Relaxed structures from a DFT study of the reaction SnH4(g) → SnH3* + H* (dissociative adsorption) at neighbouring atoms of two dimers in one row (bare Ge and bare Ge) on clean Ge(001)-2×1

They can include metastable forms and reference structures, such as a clean host or a free molecule. Learned potentials proposed many of the starting structures, and made any amorphous part.

A slab (Ge112H36Sn), relaxed in r2SCAN+rVV10 with the first 64 atoms held:
149
Lattice="16.001 0 0 0 16.001 0 0 0 25" pbc="T T F"
H 2 0.829 6
H 6 0.829 6
H 10.001 0.829 6
H 14.001 0.829 6
H 2 3.171 6
H 6 3.171 6
H 10.001 3.171 6
H 14.001 3.171 6
H 2 4.829 6
H 6 4.829 6
H 10.001 4.829 6
H 14.001 4.829 6
H 2 7.171 6
H 6 7.171 6
H 10.001 7.171 6
H 14.001 7.171 6
H 2 8.83 6
H 6 8.83 6
H 10.001 8.83 6
H 14.001 8.83 6
H 2 11.172 6
H 6 11.172 6
H 10.001 11.172 6
H 14.001 11.172 6
H 2 12.83 6
H 6 12.83 6
H 10.001 12.83 6
H 14.001 12.83 6
H 2 15.172 6
H 6 15.172 6
H 10.001 15.172 6
H 14.001 15.172 6
Ge 2 2 7
Ge 6 2 7
Ge 10.001 2 7
Ge 14.001 2 7
Ge 2 6 7
Ge 6 6 7
Ge 10.001 6 7
Ge 14.001 6 7
Ge 2 10.001 7
Ge 6 10.001 7
Ge 10.001 10.001 7
Ge 14.001 10.001 7
Ge 2 14.001 7
Ge 6 14.001 7
Ge 10.001 14.001 7
Ge 14.001 14.001 7
Ge 0 2 8.414
Ge 4 2 8.414
Ge 8.001 2 8.414
Ge 12.001 2 8.414
Ge 0 6 8.414
Ge 4 6 8.414
Ge 8.001 6 8.414
Ge 12.001 6 8.414
Ge 0 10.001 8.414
Ge 4 10.001 8.414
Ge 8.001 10.001 8.414
Ge 12.001 10.001 8.414
Ge 0 14.001 8.414
Ge 4 14.001 8.414
Ge 8.001 14.001 8.414
Ge 12.001 14.001 8.414
Ge 4.069 0 9.826
Ge 7.993 0 9.82
Ge 12.059 0 9.821
Ge 15.983 0 9.831
Ge 4.025 4.002 9.829
Ge 7.955 3.999 9.821
Ge 12.003 3.997 9.821
Ge 15.926 4 9.824
Ge 4.074 8 9.822
Ge 8.003 8.001 9.824
Ge 12.049 8 9.823
Ge 15.968 8.001 9.822
Ge 4.026 11.998 9.829
Ge 7.956 12.003 9.822
Ge 12.004 12.004 9.821
Ge 15.927 12.001 9.824
Ge 2.037 0 11.147
Ge 10.03 0.001 11.145
Ge 1.963 3.989 11.133
Ge 2.025 8.001 11.117
Ge 1.964 12.009 11.134
Ge 9.977 4.012 11.161
Ge 10.034 8.001 11.167
Ge 9.977 11.989 11.161
Ge 6.037 0 11.327
Ge 14.023 0 11.334
Ge 5.991 4.001 11.325
Ge 13.956 3.998 11.326
Ge 6.041 8.001 11.325
Ge 14.014 8.001 11.331
Ge 5.991 12.001 11.326
Ge 13.956 12.004 11.326
Ge 1.994 2.003 12.544
Ge 10.001 1.997 12.53
Ge 1.993 6.006 12.503
Ge 9.972 5.999 12.548
Ge 1.996 9.993 12.509
Ge 1.995 13.996 12.541
Ge 10.002 14.004 12.527
Ge 9.972 10.003 12.551
Ge 6.026 2.001 12.785
Ge 13.971 2.002 12.793
Ge 6.09 5.998 12.783
Ge 13.938 5.996 12.789
Ge 6.09 10.003 12.783
Ge 13.938 10.006 12.788
Ge 6.026 14.001 12.787
Ge 13.971 14.001 12.794
Ge 3.956 6.013 14.031
Ge 3.958 9.993 14.037
Ge 3.935 1.859 14.119
Ge 11.891 1.877 14.143
Ge 0.065 2.119 14.125
Ge 8.099 2.136 14.138
Ge 0.054 5.831 14.084
Ge 0.053 10.169 14.084
Ge 0.067 13.881 14.121
Ge 8.101 13.863 14.136
Ge 3.934 14.148 14.119
Ge 11.89 14.125 14.142
Ge 8.145 5.951 14.164
Ge 11.871 6.162 14.157
Ge 11.872 9.839 14.158
Ge 8.144 10.048 14.165
Ge 0.981 0 14.916
Ge 8.986 -0.001 14.918
Ge 2.999 3.954 14.93
Ge 10.984 4.017 14.904
Ge 0.784 8.001 14.903
Ge 10.985 11.985 14.903
Ge 2.999 12.054 14.933
Ge 3.256 8.002 15.297
Ge 8.794 7.999 15.363
Ge 3.376 0.002 15.735
Ge 0.602 3.997 15.736
Ge 8.608 4.023 15.726
Ge 0.6 12.006 15.735
Ge 8.608 11.977 15.726
Ge 11.375 0.001 15.752
Ge 11.346 8.001 15.815
H 8.082 7.997 16.738
Sn 4.071 7.967 17.782
H 5.023 6.563 18.003
H 5.006 9.368 18.074
H 2.742 7.93 18.857

A slab (Ge112H36Sn), relaxed in r2SCAN+rVV10 with the first 64 atoms held:
149
Lattice="16.001 0 0 0 16.001 0 0 0 25" pbc="T T F"
H 2 0.829 6
H 6 0.829 6
H 10.001 0.829 6
H 14.001 0.829 6
H 2 3.171 6
H 6 3.171 6
H 10.001 3.171 6
H 14.001 3.171 6
H 2 4.829 6
H 6 4.829 6
H 10.001 4.829 6
H 14.001 4.829 6
H 2 7.171 6
H 6 7.171 6
H 10.001 7.171 6
H 14.001 7.171 6
H 2 8.83 6
H 6 8.83 6
H 10.001 8.83 6
H 14.001 8.83 6
H 2 11.172 6
H 6 11.172 6
H 10.001 11.172 6
H 14.001 11.172 6
H 2 12.83 6
H 6 12.83 6
H 10.001 12.83 6
H 14.001 12.83 6
H 2 15.172 6
H 6 15.172 6
H 10.001 15.172 6
H 14.001 15.172 6
Ge 2 2 7
Ge 6 2 7
Ge 10.001 2 7
Ge 14.001 2 7
Ge 2 6 7
Ge 6 6 7
Ge 10.001 6 7
Ge 14.001 6 7
Ge 2 10.001 7
Ge 6 10.001 7
Ge 10.001 10.001 7
Ge 14.001 10.001 7
Ge 2 14.001 7
Ge 6 14.001 7
Ge 10.001 14.001 7
Ge 14.001 14.001 7
Ge 0 2 8.414
Ge 4 2 8.414
Ge 8.001 2 8.414
Ge 12.001 2 8.414
Ge 0 6 8.414
Ge 4 6 8.414
Ge 8.001 6 8.414
Ge 12.001 6 8.414
Ge 0 10.001 8.414
Ge 4 10.001 8.414
Ge 8.001 10.001 8.414
Ge 12.001 10.001 8.414
Ge 0 14.001 8.414
Ge 4 14.001 8.414
Ge 8.001 14.001 8.414
Ge 12.001 14.001 8.414
Ge 4.069 0 9.826
Ge 7.993 0 9.82
Ge 12.06 0 9.822
Ge 15.983 0 9.831
Ge 4.025 4.003 9.829
Ge 7.956 3.999 9.821
Ge 12.004 3.997 9.821
Ge 15.926 4.001 9.824
Ge 4.075 8 9.821
Ge 8.004 8.001 9.824
Ge 12.049 8 9.824
Ge 15.967 8.001 9.822
Ge 4.025 11.998 9.829
Ge 7.956 12.003 9.822
Ge 12.004 12.004 9.821
Ge 15.926 12.001 9.824
Ge 2.037 0.001 11.147
Ge 10.031 0.001 11.144
Ge 1.963 3.989 11.134
Ge 2.025 8.001 11.115
Ge 1.963 12.011 11.133
Ge 9.977 4.012 11.162
Ge 10.034 8.001 11.167
Ge 9.977 11.988 11.161
Ge 6.037 0 11.326
Ge 14.023 0.001 11.334
Ge 5.991 4 11.325
Ge 13.957 3.998 11.327
Ge 6.042 8.001 11.324
Ge 14.014 8.001 11.331
Ge 5.991 12.002 11.325
Ge 13.956 12.004 11.327
Ge 1.993 2.003 12.545
Ge 10.001 1.997 12.53
Ge 1.994 6.007 12.503
Ge 9.973 5.999 12.55
Ge 1.995 9.993 12.506
Ge 1.993 13.997 12.541
Ge 10.002 14.004 12.527
Ge 9.972 10.003 12.552
Ge 6.025 2.001 12.785
Ge 13.974 2.001 12.795
Ge 6.091 5.999 12.782
Ge 13.94 5.996 12.79
Ge 6.09 10.003 12.782
Ge 13.939 10.006 12.788
Ge 6.026 14.001 12.787
Ge 13.971 14.001 12.795
Ge 3.957 6.013 14.031
Ge 3.957 9.993 14.034
Ge 3.935 1.859 14.119
Ge 11.892 1.877 14.142
Ge 0.067 2.122 14.128
Ge 8.099 2.136 14.137
Ge 0.055 5.829 14.085
Ge 0.054 10.169 14.084
Ge 0.067 13.88 14.123
Ge 8.102 13.863 14.136
Ge 3.934 14.149 14.118
Ge 11.89 14.125 14.142
Ge 8.144 5.951 14.165
Ge 11.872 6.162 14.157
Ge 11.872 9.839 14.158
Ge 8.143 10.047 14.166
Ge 0.98 -0.001 14.916
Ge 8.987 -0.001 14.917
Ge 2.999 3.954 14.928
Ge 10.986 4.016 14.903
Ge 0.786 8 14.9
Ge 10.985 11.985 14.903
Ge 2.997 12.054 14.927
Ge 3.259 8.002 15.298
Ge 8.794 7.999 15.366
Ge 3.376 0.002 15.736
Ge 0.605 3.999 15.742
Ge 8.61 4.022 15.725
Ge 0.602 12.003 15.737
Ge 8.609 11.977 15.725
Ge 11.375 0 15.752
Ge 11.346 8.001 15.816
H 8.077 7.999 16.738
Sn 4.095 7.984 17.775
H 5.041 6.58 18.013
H 5.04 9.385 18.032
H 2.77 7.976 18.853

A slab (Ge112H38Sn), relaxed in r2SCAN+rVV10 with the first 64 atoms held:
151
Lattice="16.001 0 0 0 16.001 0 0 0 25" pbc="T T F"
H 2 0.829 6
H 6 0.829 6
H 10.001 0.829 6
H 14.001 0.829 6
H 2 3.171 6
H 6 3.171 6
H 10.001 3.171 6
H 14.001 3.171 6
H 2 4.829 6
H 6 4.829 6
H 10.001 4.829 6
H 14.001 4.829 6
H 2 7.171 6
H 6 7.171 6
H 10.001 7.171 6
H 14.001 7.171 6
H 2 8.83 6
H 6 8.83 6
H 10.001 8.83 6
H 14.001 8.83 6
H 2 11.172 6
H 6 11.172 6
H 10.001 11.172 6
H 14.001 11.172 6
H 2 12.83 6
H 6 12.83 6
H 10.001 12.83 6
H 14.001 12.83 6
H 2 15.172 6
H 6 15.172 6
H 10.001 15.172 6
H 14.001 15.172 6
Ge 2 2 7
Ge 6 2 7
Ge 10.001 2 7
Ge 14.001 2 7
Ge 2 6 7
Ge 6 6 7
Ge 10.001 6 7
Ge 14.001 6 7
Ge 2 10.001 7
Ge 6 10.001 7
Ge 10.001 10.001 7
Ge 14.001 10.001 7
Ge 2 14.001 7
Ge 6 14.001 7
Ge 10.001 14.001 7
Ge 14.001 14.001 7
Ge 0 2 8.414
Ge 4 2 8.414
Ge 8.001 2 8.414
Ge 12.001 2 8.414
Ge 0 6 8.414
Ge 4 6 8.414
Ge 8.001 6 8.414
Ge 12.001 6 8.414
Ge 0 10.001 8.414
Ge 4 10.001 8.414
Ge 8.001 10.001 8.414
Ge 12.001 10.001 8.414
Ge 0 14.001 8.414
Ge 4 14.001 8.414
Ge 8.001 14.001 8.414
Ge 12.001 14.001 8.414
Ge 4.058 0.001 9.821
Ge 7.988 0.004 9.822
Ge 12.061 0.002 9.824
Ge 15.981 -0.001 9.829
Ge 4.02 4.001 9.829
Ge 7.943 3.999 9.826
Ge 12.013 3.996 9.822
Ge 15.943 3.999 9.822
Ge 4.059 7.999 9.824
Ge 7.98 7.999 9.819
Ge 12.049 8 9.821
Ge 15.984 8.002 9.827
Ge 4.015 12 9.825
Ge 7.953 12.001 9.822
Ge 12.021 12.003 9.818
Ge 15.94 12.002 9.823
Ge 2.029 -0.001 11.145
Ge 10.028 0.002 11.144
Ge 1.971 4.001 11.145
Ge 2.029 8.001 11.149
Ge 10.017 8 11.139
Ge 1.969 12 11.146
Ge 9.986 11.998 11.14
Ge 9.975 3.999 11.15
Ge 6.027 0.008 11.32
Ge 5.978 4.008 11.339
Ge 13.974 3.992 11.321
Ge 6.026 7.992 11.329
Ge 14.017 8.007 11.324
Ge 5.982 11.994 11.32
Ge 13.974 12.009 11.329
Ge 14.022 15.993 11.34
Ge 2 2 12.534
Ge 10 1.997 12.547
Ge 2 5.999 12.537
Ge 9.964 5.997 12.512
Ge 1.999 10.001 12.539
Ge 10.005 9.999 12.5
Ge 2.001 14.001 12.535
Ge 10.045 14.006 12.505
Ge 5.999 2.001 12.793
Ge 14.001 1.999 12.794
Ge 6.018 6.002 12.812
Ge 14.015 5.997 12.769
Ge 5.997 9.998 12.784
Ge 14 10.006 12.786
Ge 5.984 14.003 12.765
Ge 13.981 13.998 12.813
Ge 8.101 13.97 14.041
Ge 3.912 1.874 14.129
Ge 11.919 1.853 14.145
Ge 0.089 2.126 14.13
Ge 8.08 2.141 14.145
Ge 0.086 5.868 14.131
Ge 8.127 5.911 14.126
Ge 11.905 6.023 14.059
Ge 3.915 6.134 14.132
Ge 3.914 9.87 14.131
Ge 8.123 9.998 14.05
Ge 11.879 10.007 14.066
Ge 0.082 10.134 14.132
Ge 0.085 13.868 14.129
Ge 3.915 14.13 14.131
Ge 11.872 14.094 14.129
Ge 9.032 0.04 14.941
Ge 3.013 4.005 14.918
Ge 10.963 3.951 14.938
Ge 0.976 8.002 14.916
Ge 3.022 11.999 14.924
Ge 0.987 15.996 14.916
Ge 8.725 7.98 15.312
Ge 11.221 8.008 15.324
Ge 8.766 11.991 15.338
Ge 11.27 12.027 15.321
Ge 3.38 0.001 15.743
Ge 0.621 3.996 15.745
Ge 8.582 4.027 15.74
Ge 3.365 8.002 15.745
Ge 0.626 12.004 15.748
Ge 11.416 15.975 15.746
H 11.798 7.984 16.749
H 8.223 8.025 16.767
H 11.766 11.987 16.779
H 5.819 12.006 17.223
Sn 7.491 12.121 17.608
H 7.772 13.634 18.359
H 7.893 10.864 18.696

A slab (Ge112H36Sn), relaxed in r2SCAN+rVV10 with the first 64 atoms held:
149
Lattice="16.001 0 0 0 16.001 0 0 0 25" pbc="T T F"
H 2 0.829 6
H 6 0.829 6
H 10.001 0.829 6
H 14.001 0.829 6
H 2 3.171 6
H 6 3.171 6
H 10.001 3.171 6
H 14.001 3.171 6
H 2 4.829 6
H 6 4.829 6
H 10.001 4.829 6
H 14.001 4.829 6
H 2 7.171 6
H 6 7.171 6
H 10.001 7.171 6
H 14.001 7.171 6
H 2 8.83 6
H 6 8.83 6
H 10.001 8.83 6
H 14.001 8.83 6
H 2 11.172 6
H 6 11.172 6
H 10.001 11.172 6
H 14.001 11.172 6
H 2 12.83 6
H 6 12.83 6
H 10.001 12.83 6
H 14.001 12.83 6
H 2 15.172 6
H 6 15.172 6
H 10.001 15.172 6
H 14.001 15.172 6
Ge 2 2 7
Ge 6 2 7
Ge 10.001 2 7
Ge 14.001 2 7
Ge 2 6 7
Ge 6 6 7
Ge 10.001 6 7
Ge 14.001 6 7
Ge 2 10.001 7
Ge 6 10.001 7
Ge 10.001 10.001 7
Ge 14.001 10.001 7
Ge 2 14.001 7
Ge 6 14.001 7
Ge 10.001 14.001 7
Ge 14.001 14.001 7
Ge 0 2 8.414
Ge 4 2 8.414
Ge 8.001 2 8.414
Ge 12.001 2 8.414
Ge 0 6 8.414
Ge 4 6 8.414
Ge 8.001 6 8.414
Ge 12.001 6 8.414
Ge 0 10.001 8.414
Ge 4 10.001 8.414
Ge 8.001 10.001 8.414
Ge 12.001 10.001 8.414
Ge 0 14.001 8.414
Ge 4 14.001 8.414
Ge 8.001 14.001 8.414
Ge 12.001 14.001 8.414
Ge 4.055 0.003 9.817
Ge 7.982 -0.001 9.82
Ge 12.065 0 9.82
Ge 15.987 0.001 9.822
Ge 4.016 4.001 9.829
Ge 7.942 4 9.829
Ge 12.009 3.996 9.827
Ge 15.934 4.001 9.825
Ge 4.065 7.998 9.822
Ge 7.992 8.003 9.832
Ge 12.061 8.001 9.824
Ge 15.989 8 9.826
Ge 4.013 11.999 9.824
Ge 7.943 12 9.821
Ge 12.022 12.001 9.819
Ge 15.939 12 9.823
Ge 2.029 0.002 11.144
Ge 10.031 0.008 11.134
Ge 1.965 4.003 11.144
Ge 2.035 7.998 11.144
Ge 1.969 11.998 11.145
Ge 9.981 11.979 11.135
Ge 9.971 4.007 11.158
Ge 10.041 7.984 11.16
Ge 6.019 0.015 11.315
Ge 14.031 0.009 11.326
Ge 5.974 4.016 11.337
Ge 13.965 4.006 11.331
Ge 6.026 7.988 11.329
Ge 14.03 7.991 11.325
Ge 5.975 11.991 11.323
Ge 13.971 11.996 11.329
Ge 1.996 2.001 12.533
Ge 10.004 1.99 12.541
Ge 1.996 6 12.538
Ge 1.995 9.998 12.537
Ge 9.976 10.003 12.534
Ge 1.996 14.001 12.529
Ge 10.006 13.992 12.493
Ge 9.969 5.99 12.555
Ge 5.991 2.008 12.786
Ge 13.994 2.006 12.792
Ge 6.025 6.005 12.82
Ge 13.974 6.001 12.801
Ge 5.985 9.991 12.782
Ge 13.994 9.99 12.785
Ge 5.958 14.009 12.754
Ge 14.01 14.007 12.777
Ge 8.063 14 14.038
Ge 3.907 1.88 14.127
Ge 11.909 1.894 14.138
Ge 0.08 2.134 14.128
Ge 8.071 2.171 14.131
Ge 0.073 5.87 14.124
Ge 8.121 5.952 14.146
Ge 3.917 6.137 14.127
Ge 11.887 6.156 14.143
Ge 11.906 9.799 14.122
Ge 3.909 9.865 14.132
Ge 8.085 9.932 14.079
Ge 0.079 10.123 14.125
Ge 0.087 13.875 14.126
Ge 3.901 14.134 14.132
Ge 11.913 14.166 14.095
Ge 0.983 0.006 14.913
Ge 9.001 0.07 14.933
Ge 3.009 4.012 14.914
Ge 10.988 4.026 14.906
Ge 0.977 7.995 14.917
Ge 3.013 11.997 14.912
Ge 11.185 11.984 14.884
Ge 8.716 11.984 15.278
Ge 8.804 7.975 15.374
Ge 3.375 0.009 15.743
Ge 11.396 0.009 15.747
Ge 0.618 4.005 15.74
Ge 8.609 4.042 15.721
Ge 3.369 7.998 15.747
Ge 0.619 11.998 15.736
Ge 11.349 7.993 15.797
H 8.08 8.022 16.739
H 6.239 12.065 17.769
Sn 7.95 12.153 17.765
H 8.429 13.67 18.399
H 8.59 10.898 18.731

A slab (Ge112H36Sn), relaxed in r2SCAN+rVV10 with the first 64 atoms held:
149
Lattice="16.001 0 0 0 16.001 0 0 0 25" pbc="T T F"
H 2 0.829 6
H 6 0.829 6
H 10.001 0.829 6
H 14.001 0.829 6
H 2 3.171 6
H 6 3.171 6
H 10.001 3.171 6
H 14.001 3.171 6
H 2 4.829 6
H 6 4.829 6
H 10.001 4.829 6
H 14.001 4.829 6
H 2 7.171 6
H 6 7.171 6
H 10.001 7.171 6
H 14.001 7.171 6
H 2 8.83 6
H 6 8.83 6
H 10.001 8.83 6
H 14.001 8.83 6
H 2 11.172 6
H 6 11.172 6
H 10.001 11.172 6
H 14.001 11.172 6
H 2 12.83 6
H 6 12.83 6
H 10.001 12.83 6
H 14.001 12.83 6
H 2 15.172 6
H 6 15.172 6
H 10.001 15.172 6
H 14.001 15.172 6
Ge 2 2 7
Ge 6 2 7
Ge 10.001 2 7
Ge 14.001 2 7
Ge 2 6 7
Ge 6 6 7
Ge 10.001 6 7
Ge 14.001 6 7
Ge 2 10.001 7
Ge 6 10.001 7
Ge 10.001 10.001 7
Ge 14.001 10.001 7
Ge 2 14.001 7
Ge 6 14.001 7
Ge 10.001 14.001 7
Ge 14.001 14.001 7
Ge 0 2 8.414
Ge 4 2 8.414
Ge 8.001 2 8.414
Ge 12.001 2 8.414
Ge 0 6 8.414
Ge 4 6 8.414
Ge 8.001 6 8.414
Ge 12.001 6 8.414
Ge 0 10.001 8.414
Ge 4 10.001 8.414
Ge 8.001 10.001 8.414
Ge 12.001 10.001 8.414
Ge 0 14.001 8.414
Ge 4 14.001 8.414
Ge 8.001 14.001 8.414
Ge 12.001 14.001 8.414
Ge 4.056 0.002 9.819
Ge 7.985 0.002 9.821
Ge 12.06 0.001 9.824
Ge 15.983 0 9.828
Ge 4.018 4 9.827
Ge 7.942 4 9.825
Ge 12.014 3.997 9.822
Ge 15.943 3.999 9.821
Ge 4.059 7.999 9.822
Ge 7.982 8 9.823
Ge 12.05 8.001 9.824
Ge 15.985 8.001 9.826
Ge 4.014 12.001 9.824
Ge 7.954 11.999 9.827
Ge 12.022 12.001 9.821
Ge 15.941 12.002 9.824
Ge 2.029 0 11.146
Ge 10.027 0.001 11.143
Ge 1.97 4 11.144
Ge 9.975 3.997 11.147
Ge 2.03 8.001 11.147
Ge 1.969 12.001 11.147
Ge 10.022 7.995 11.15
Ge 9.991 11.991 11.152
Ge 6.023 0.011 11.316
Ge 5.975 4.006 11.334
Ge 13.975 3.993 11.32
Ge 6.023 7.991 11.327
Ge 14.02 8.006 11.325
Ge 5.977 11.998 11.319
Ge 13.975 12.011 11.331
Ge 14.024 15.997 11.337
Ge 2 2 12.535
Ge 9.999 1.996 12.54
Ge 2 6 12.534
Ge 9.954 5.994 12.522
Ge 1.999 10.001 12.539
Ge 9.978 9.991 12.527
Ge 2 14.001 12.537
Ge 10.035 14 12.511
Ge 5.997 2.002 12.79
Ge 14.002 2.001 12.792
Ge 6.011 5.998 12.805
Ge 14.018 5.997 12.771
Ge 5.983 10 12.777
Ge 14.007 10.005 12.787
Ge 5.977 14.008 12.762
Ge 13.986 14.003 12.811
Ge 8.087 13.976 14.045
Ge 3.912 1.874 14.13
Ge 11.916 1.867 14.134
Ge 0.088 2.128 14.131
Ge 8.079 2.146 14.137
Ge 0.089 5.868 14.132
Ge 8.109 5.903 14.126
Ge 11.913 6.04 14.07
Ge 3.915 6.132 14.127
Ge 3.912 9.872 14.132
Ge 8.086 9.997 14.068
Ge 11.897 10.011 14.084
Ge 0.087 10.134 14.134
Ge 0.085 13.871 14.13
Ge 3.912 14.134 14.132
Ge 11.882 14.113 14.127
Ge 9.028 0.045 14.931
Ge 3.014 4.004 14.917
Ge 10.965 3.966 14.926
Ge 0.984 8.001 14.916
Ge 3.024 12.003 14.926
Ge 0.988 15.999 14.918
Ge 8.692 7.975 15.307
Ge 8.756 11.993 15.336
Ge 11.277 12.039 15.327
Ge 11.214 8.016 15.357
Ge 3.381 0.004 15.746
Ge 0.622 3.997 15.746
Ge 8.584 4.024 15.741
Ge 3.376 8 15.744
Ge 0.626 12.005 15.75
Ge 11.412 15.992 15.736
H 8.179 8.009 16.759
H 5.796 12.017 17.221
Sn 7.47 12.133 17.6
H 7.749 13.652 18.342
H 7.875 10.882 18.692

A slab (Ge112H36Sn), relaxed in r2SCAN+rVV10 with the first 64 atoms held:
149
Lattice="16.001 0 0 0 16.001 0 0 0 25" pbc="T T F"
H 2 0.829 6
H 6 0.829 6
H 10.001 0.829 6
H 14.001 0.829 6
H 2 3.171 6
H 6 3.171 6
H 10.001 3.171 6
H 14.001 3.171 6
H 2 4.829 6
H 6 4.829 6
H 10.001 4.829 6
H 14.001 4.829 6
H 2 7.171 6
H 6 7.171 6
H 10.001 7.171 6
H 14.001 7.171 6
H 2 8.83 6
H 6 8.83 6
H 10.001 8.83 6
H 14.001 8.83 6
H 2 11.172 6
H 6 11.172 6
H 10.001 11.172 6
H 14.001 11.172 6
H 2 12.83 6
H 6 12.83 6
H 10.001 12.83 6
H 14.001 12.83 6
H 2 15.172 6
H 6 15.172 6
H 10.001 15.172 6
H 14.001 15.172 6
Ge 2 2 7
Ge 6 2 7
Ge 10.001 2 7
Ge 14.001 2 7
Ge 2 6 7
Ge 6 6 7
Ge 10.001 6 7
Ge 14.001 6 7
Ge 2 10.001 7
Ge 6 10.001 7
Ge 10.001 10.001 7
Ge 14.001 10.001 7
Ge 2 14.001 7
Ge 6 14.001 7
Ge 10.001 14.001 7
Ge 14.001 14.001 7
Ge 0 2 8.414
Ge 4 2 8.414
Ge 8.001 2 8.414
Ge 12.001 2 8.414
Ge 0 6 8.414
Ge 4 6 8.414
Ge 8.001 6 8.414
Ge 12.001 6 8.414
Ge 0 10.001 8.414
Ge 4 10.001 8.414
Ge 8.001 10.001 8.414
Ge 12.001 10.001 8.414
Ge 0 14.001 8.414
Ge 4 14.001 8.414
Ge 8.001 14.001 8.414
Ge 12.001 14.001 8.414
Ge 4.069 0 9.826
Ge 7.993 0 9.82
Ge 12.059 0 9.821
Ge 15.983 0 9.832
Ge 4.026 4.002 9.829
Ge 7.955 3.999 9.822
Ge 12.003 3.997 9.82
Ge 15.927 4.001 9.824
Ge 4.074 8 9.822
Ge 8.002 8.001 9.825
Ge 12.048 8 9.823
Ge 15.968 8.001 9.823
Ge 4.026 11.998 9.829
Ge 7.955 12.003 9.822
Ge 12.004 12.004 9.82
Ge 15.927 12.001 9.824
Ge 2.038 -0.001 11.147
Ge 10.031 0.001 11.145
Ge 1.964 3.99 11.133
Ge 2.025 8.001 11.118
Ge 1.964 12.009 11.133
Ge 9.977 4.012 11.161
Ge 10.033 8.001 11.167
Ge 9.977 11.989 11.161
Ge 6.037 0 11.327
Ge 14.022 0 11.334
Ge 5.991 4.001 11.326
Ge 13.956 3.998 11.325
Ge 6.04 8.001 11.326
Ge 14.013 8.001 11.33
Ge 5.991 12.001 11.326
Ge 13.956 12.004 11.325
Ge 1.994 2.004 12.543
Ge 10.002 1.997 12.531
Ge 1.994 6.007 12.505
Ge 9.972 5.999 12.548
Ge 1.995 9.994 12.508
Ge 1.995 13.995 12.541
Ge 10.002 14.004 12.527
Ge 9.972 10.003 12.55
Ge 6.026 2.001 12.786
Ge 13.968 2.002 12.792
Ge 6.09 5.998 12.785
Ge 13.937 5.996 12.788
Ge 6.089 10.003 12.784
Ge 13.936 10.006 12.786
Ge 6.026 14.001 12.787
Ge 13.969 14 12.794
Ge 3.956 6.011 14.036
Ge 3.957 9.993 14.037
Ge 3.935 1.857 14.119
Ge 11.891 1.878 14.146
Ge 0.063 2.116 14.12
Ge 8.1 2.137 14.138
Ge 0.052 5.83 14.082
Ge 0.051 10.168 14.082
Ge 0.066 13.881 14.12
Ge 8.102 13.863 14.136
Ge 3.934 14.147 14.119
Ge 11.89 14.125 14.143
Ge 8.145 5.951 14.165
Ge 11.87 6.162 14.157
Ge 11.871 9.84 14.157
Ge 8.144 10.048 14.165
Ge 0.98 -0.001 14.915
Ge 8.986 -0.001 14.918
Ge 2.996 3.951 14.93
Ge 10.984 4.018 14.905
Ge 0.782 8 14.898
Ge 10.984 11.985 14.903
Ge 2.996 12.053 14.932
Ge 3.252 8.002 15.296
Ge 8.794 8 15.364
Ge 3.375 0.002 15.735
Ge 0.597 3.994 15.732
Ge 8.608 4.024 15.727
Ge 0.597 12.005 15.733
Ge 8.608 11.977 15.726
Ge 11.375 0 15.754
Ge 11.345 8.001 15.815
H 8.084 7.998 16.74
Sn 4.033 7.993 17.792
H 4.993 6.602 18.05
H 4.948 9.406 18.086
H 2.683 7.958 18.841
